Relaxed crystal structures

Ca3Tl (Fm-3m), relaxed in r2SCAN:
{"group": "Fm-3m", "cell": {"a": 8.05}, "sites": [["Ca", "4a", 0, 0, 0], ["Ca", "8c", 0.25, 0.25, 0.25], ["Tl", "4b", 0.5, 0.5, 0.5]]}

CsAu2Tl (Fm-3m), relaxed in r2SCAN:
{"group": "Fm-3m", "cell": {"a": 7.949}, "sites": [["Cs", "4a", 0, 0, 0], ["Au", "8c", 0.25, 0.25, 0.25], ["Tl", "4b", 0.5, 0.5, 0.5]]}

Na2IrTl (Fm-3m), relaxed in r2SCAN:
{"group": "Fm-3m", "cell": {"a": 6.846}, "sites": [["Ir", "4a", 0, 0, 0], ["Na", "8c", 0.25, 0.25, 0.25], ["Tl", "4b", 0.5, 0.5, 0.5]]}

NaCa2Tl (Fm-3m), relaxed in r2SCAN:
{"group": "Fm-3m", "cell": {"a": 7.859}, "sites": [["Na", "4a", 0, 0, 0], ["Ca", "8c", 0.25, 0.25, 0.25], ["Tl", "4b", 0.5, 0.5, 0.5]]}

RbSr2Tl (Fm-3m), relaxed in r2SCAN:
{"group": "Fm-3m", "cell": {"a": 8.625}, "sites": [["Rb", "4a", 0, 0, 0], ["Sr", "8c", 0.25, 0.25, 0.25], ["Tl", "4b", 0.5, 0.5, 0.5]]}

CsBa2Tl (Fm-3m), relaxed in r2SCAN:
{"group": "Fm-3m", "cell": {"a": 8.899}, "sites": [["Cs", "4a", 0, 0, 0], ["Ba", "8c", 0.25, 0.25, 0.25], ["Tl", "4b", 0.5, 0.5, 0.5]]}

KSr2Tl (Fm-3m), relaxed in r2SCAN:
{"group": "Fm-3m", "cell": {"a": 8.54}, "sites": [["K", "4a", 0, 0, 0], ["Sr", "8c", 0.25, 0.25, 0.25], ["Tl", "4b", 0.5, 0.5, 0.5]]}
